Relaxed structures: R-3m NaHoS2(10-14) on Fm-3m RbF(100)

1 cell of NaHoS2(10-14) on 2 of RbF(100), with [1-210] along [011]; the film is strained by +0.5% and −0.9% in the plane and +0.4% along its normal. The learned potential PET-MAD placed the film on the substrate, for up to three pairs of terminations. DFT then relaxed up to 6 Å on each side of the interface, with the rest of the substrate held and the rest of the film rigid, and the same atoms of each slab alone.

The interface (14 F, 7 Ho, 7 Na, 14 Rb and 14 S atoms), relaxed in r2SCAN+rVV10:
56
Lattice="3.9514 0 0 0 7.9028 0 0 0 50.4" pbc="T T F"
Rb 0 0.001 6.669
F 1.975 1.975 6.722
Rb 0 3.952 6.669
F 1.975 5.926 6.722
F 0.001 0.005 9.443
F 0.001 3.956 9.443
Rb 1.985 1.984 9.473
Rb 1.985 5.936 9.473
Rb 0 0 12.269
F 1.976 1.976 12.269
Rb 0 3.951 12.269
F 1.976 5.927 12.269
F 0 0 15.063
Rb 1.976 1.976 15.063
F 0 3.951 15.063
Rb 1.976 5.927 15.063
Rb 0 0 17.857
F 1.976 1.976 17.857
Rb 0 3.951 17.857
F 1.976 5.927 17.857
F 3.951 0.076 20.63
Rb 1.975 5.935 20.631
Rb 1.975 1.992 20.66
F 3.951 3.901 20.665
F 1.98 5.973 23.262
Rb 0.004 7.881 23.51
Rb 0.004 4.083 23.592
F 1.981 2.054 24.341
S 0.005 0.114 26.597
Ho 1.981 1.935 26.592
S 0.006 3.868 26.719
Na 1.981 5.996 26.818
S 1.981 2.038 29.344
Ho 0.006 3.884 29.47
Na 0.006 7.871 29.464
S 1.981 5.767 29.575
S 0.006 3.916 32.189
Na 1.981 1.862 32.279
Ho 1.981 5.814 32.278
S 0.005 7.713 32.37
S 1.982 5.84 35
Na 0.005 3.786 35.09
Ho 0.006 7.737 35.089
S 1.98 1.734 35.18
S 0.006 7.764 37.811
Ho 1.981 1.758 37.9
Na 1.981 5.71 37.901
S 0.005 3.657 37.991
S 1.982 1.8 40.646
Ho 0.006 3.667 40.749
S 1.981 5.58 40.758
Na 0.005 7.655 40.754
Ho 1.982 5.738 43.399
S 0.008 3.814 43.483
Na 1.984 1.656 43.563
S 0.008 7.501 43.692

The strained slab of R-3m NaHoS2(10-14) alone (7 Ho, 7 Na and 14 S atoms), relaxed in r2SCAN+rVV10:
28
Lattice="3.9514 0 0 0 7.9028 0 0 0 30.24" pbc="T T F"
S 0.006 0.131 6.552
Na 1.982 5.956 6.657
S 0.006 3.786 6.756
Ho 1.982 1.881 6.85
S 1.982 2.031 9.463
Ho 0.006 3.933 9.478
Na 0.006 7.844 9.464
S 1.982 5.785 9.579
S 0.007 3.942 12.219
Na 1.982 1.888 12.309
Ho 1.982 5.839 12.307
S 0.005 7.738 12.399
S 1.982 5.866 15.029
Na 0.006 3.812 15.119
Ho 0.006 7.763 15.118
S 1.981 1.759 15.21
S 0.007 7.79 17.84
Ho 1.982 1.784 17.929
Na 1.982 5.736 17.93
S 0.005 3.683 18.02
S 1.982 1.825 20.676
Ho 0.006 3.693 20.778
S 1.981 5.605 20.787
Na 0.006 7.681 20.783
Ho 1.982 5.763 23.428
S 0.008 3.84 23.512
Na 1.985 1.682 23.592
S 0.008 7.527 23.722
